Relaxed structures: P63/m Si3N4(0001) on R-3m RbLaO2(0001)

1 cell of Si3N4(0001) on 4 of RbLaO2(0001), with [2-1-10] along [1-210]; the film is strained by −2.0% and −2.0% in the plane and +1.1% along its normal. The learned potential PET-MAD placed the film on the substrate, for up to three pairs of terminations. DFT then relaxed up to 6 Å on each side of the interface, with the rest of the substrate held and the rest of the film rigid, and the same atoms of each slab alone.

The interface (12 La, 52 N, 24 O, 12 Rb and 39 Si atoms), relaxed in r2SCAN+rVV10:
139
Lattice="-7.4447 0 0 3.7224 -6.4473 0 0 0 53.76" pbc="T T F"
Rb -2.057 -3.338 7.293
Rb -3.918 -0.114 7.293
O -0.117 -4.365 9.062
O -1.978 -1.141 9.062
O -3.67 -4.267 9.254
O -5.531 -1.044 9.254
La 1.859 -5.37 10.188
La -0.002 -2.147 10.188
La -1.881 -5.38 10.421
La -3.742 -2.157 10.421
O 1.795 -3.263 11.48
O -0.067 -0.04 11.48
O 0.04 -6.423 11.563
O -1.821 -3.199 11.563
Rb -3.722 -4.298 13.534
Rb 0 -4.298 13.534
Rb -5.583 -1.075 13.534
Rb -1.861 -1.075 13.534
O -1.861 -5.373 15.587
O 1.861 -5.373 15.587
O -3.722 -2.149 15.587
O 0 -2.149 15.587
La -1.861 -3.224 16.779
La 1.861 -3.224 16.779
La -3.722 0 16.779
La 0 0 16.779
O -3.722 -4.298 17.971
O 0 -4.298 17.971
O -5.583 -1.075 17.971
O -1.861 -1.075 17.971
Rb -1.861 -5.373 20.024
Rb 1.861 -5.373 20.024
Rb -3.722 -2.149 20.024
Rb 0 -2.149 20.024
O -1.877 -3.233 21.958
O -5.591 -3.172 22.063
O -7.403 -0.042 22.063
O -3.789 -0.038 22.058
La -3.734 -4.311 23.199
La -0.014 -4.303 23.191
La -1.873 -1.085 23.189
La -5.6 -1.086 23.498
O 1.855 -5.381 24.198
O -1.856 -5.294 24.395
O -3.652 -2.191 24.402
O -0.115 -2.213 24.403
Rb -1.968 -3.279 26.274
Rb 1.587 -5.473 26.751
N -5.84 -1.214 28.415
N -3.471 -5.178 28.637
N 0.109 -3.623 28.635
N -3.029 -1.234 28.622
Si -4.357 -2.182 28.696
Si -2.136 -6.033 28.926
Si 0.192 -2.041 28.91
N 1.602 -5.497 30.08
Si -4.279 -4.796 30.085
Si 0.216 -4.494 30.087
Si -2.32 -0.755 30.068
N -1.109 -5.596 30.188
N -4.548 -3.099 30.158
N -0.694 -1.364 30.176
N -3.473 -5.221 31.603
N 0.165 -3.585 31.602
Si -4.475 -2.214 31.628
N -5.856 -1.204 31.633
N -3.074 -1.236 31.593
Si -1.934 -5.958 31.666
Si 0.024 -1.881 31.663
N -1.13 -5.484 33.101
N 1.595 -5.495 33.081
Si -4.278 -4.834 33.078
Si 0.243 -4.462 33.086
N -4.475 -3.135 33.09
N -0.782 -1.42 33.101
Si -2.353 -0.738 33.078
Si -1.907 -5.956 34.555
N -3.476 -5.27 34.556
N 0.209 -3.546 34.557
Si -4.504 -2.235 34.556
Si 0.018 -1.845 34.557
N -5.853 -1.196 34.556
N -3.126 -1.221 34.558
N -1.136 -5.47 36.022
N 1.59 -5.496 36.024
Si -4.281 -4.846 36.022
Si 0.243 -4.455 36.024
N -4.469 -3.145 36.023
N -0.788 -1.422 36.023
Si -2.357 -0.737 36.025
Si -1.907 -5.956 37.489
N -3.476 -5.27 37.489
N 0.209 -3.546 37.491
Si -4.504 -2.235 37.489
Si 0.018 -1.845 37.49
N -5.853 -1.196 37.489
N -3.126 -1.221 37.492
N -1.136 -5.47 38.956
N 1.59 -5.496 38.958
Si -4.281 -4.846 38.956
Si 0.243 -4.455 38.958
N -4.469 -3.145 38.956
N -0.788 -1.422 38.957
Si -2.357 -0.737 38.959
Si -1.907 -5.956 40.423
N -3.476 -5.27 40.423
N 0.209 -3.546 40.425
Si -4.504 -2.235 40.423
Si 0.018 -1.845 40.424
N -5.853 -1.196 40.423
N -3.126 -1.221 40.425
N -1.134 -5.481 41.877
N 1.59 -5.494 41.894
Si -4.284 -4.839 41.894
Si 0.239 -4.46 41.896
N -4.482 -3.141 41.878
N -0.779 -1.412 41.878
Si -2.35 -0.735 41.897
Si -1.941 -5.941 43.313
Si -4.477 -2.212 43.315
Si 0.021 -1.879 43.316
N -5.854 -1.195 43.344
N -3.478 -5.2 43.376
N 0.147 -3.581 43.377
N -3.065 -1.254 43.377
N -1.115 -5.603 44.799
N 1.59 -5.494 44.84
N -4.597 -3.097 44.801
N -0.685 -1.331 44.801
Si -4.299 -4.804 44.902
Si 0.215 -4.493 44.903
Si -2.313 -0.738 44.904
Si -2.166 -5.978 46.066
Si 0.165 -2.058 46.066
Si -4.396 -2.001 46.069
N -3.514 -5.168 46.34
N 0.133 -3.63 46.34
N -3.025 -1.231 46.341
N -5.855 -1.197 46.558

The strained slab of P63/m Si3N4(0001) alone (52 N and 39 Si atoms), relaxed in r2SCAN+rVV10:
91
Lattice="-7.4447 0 0 3.7224 -6.4473 0 0 0 32" pbc="T T F"
N -5.894 -1.259 6.909
N -3.546 -5.238 7.143
N 0.1 -3.684 7.144
N -3.068 -1.302 7.143
Si -2.19 -6.04 7.399
Si -4.442 -2.076 7.399
Si 0.118 -2.107 7.399
N 1.551 -5.557 8.631
Si -4.336 -4.867 8.581
Si 0.174 -4.553 8.581
Si -2.352 -0.804 8.581
N -1.161 -5.654 8.681
N -4.621 -3.16 8.681
N -0.731 -1.41 8.681
N -3.518 -5.27 10.108
N 0.114 -3.644 10.109
N -5.894 -1.259 10.14
N -3.11 -1.311 10.109
Si -1.979 -6.008 10.166
Si -4.519 -2.275 10.166
Si -0.016 -1.942 10.167
N 1.551 -5.558 11.596
N -1.174 -5.547 11.608
Si -4.322 -4.904 11.589
Si 0.199 -4.523 11.59
N -4.522 -3.203 11.607
N -0.818 -1.475 11.608
Si -2.391 -0.799 11.59
Si -1.946 -6.019 13.065
N -3.516 -5.334 13.066
N 0.169 -3.609 13.067
Si -4.544 -2.298 13.065
Si -0.022 -1.908 13.066
N -5.893 -1.259 13.066
N -3.165 -1.284 13.068
N 1.55 -5.56 14.534
N -1.176 -5.533 14.532
Si -4.321 -4.909 14.532
Si 0.203 -4.518 14.534
N -4.508 -3.208 14.533
N -0.828 -1.485 14.533
Si -2.397 -0.8 14.535
Si -1.946 -6.019 15.999
N -3.516 -5.334 15.999
N 0.169 -3.609 16.001
Si -4.544 -2.298 15.999
Si -0.022 -1.908 16
N -5.893 -1.259 15.999
N -3.165 -1.284 16.001
N 1.55 -5.56 17.468
N -1.176 -5.533 17.466
Si -4.321 -4.909 17.466
Si 0.203 -4.518 17.468
N -4.508 -3.208 17.466
N -0.828 -1.485 17.467
Si -2.397 -0.8 17.468
Si -1.946 -6.019 18.933
N -3.516 -5.334 18.933
N 0.169 -3.609 18.935
Si -4.544 -2.298 18.933
Si -0.022 -1.908 18.934
N -5.893 -1.259 18.933
N -3.165 -1.284 18.935
N 1.55 -5.558 20.404
N -1.174 -5.545 20.387
Si -4.323 -4.903 20.404
Si 0.199 -4.523 20.406
N -4.522 -3.204 20.388
N -0.819 -1.475 20.388
Si -2.39 -0.798 20.407
Si -1.981 -6.004 21.823
Si -4.517 -2.276 21.825
Si -0.019 -1.942 21.826
N -3.517 -5.263 21.885
N 0.107 -3.644 21.887
N -5.894 -1.258 21.854
N -3.105 -1.317 21.887
N -1.155 -5.666 23.309
N -4.636 -3.16 23.311
N -0.725 -1.395 23.311
N 1.55 -5.558 23.35
Si -4.339 -4.867 23.412
Si 0.175 -4.557 23.413
Si -2.352 -0.802 23.414
Si -2.206 -6.041 24.576
Si -4.435 -2.065 24.579
Si 0.125 -2.121 24.576
N -3.554 -5.231 24.85
N 0.094 -3.693 24.85
N -3.064 -1.294 24.851
N -5.894 -1.261 25.067
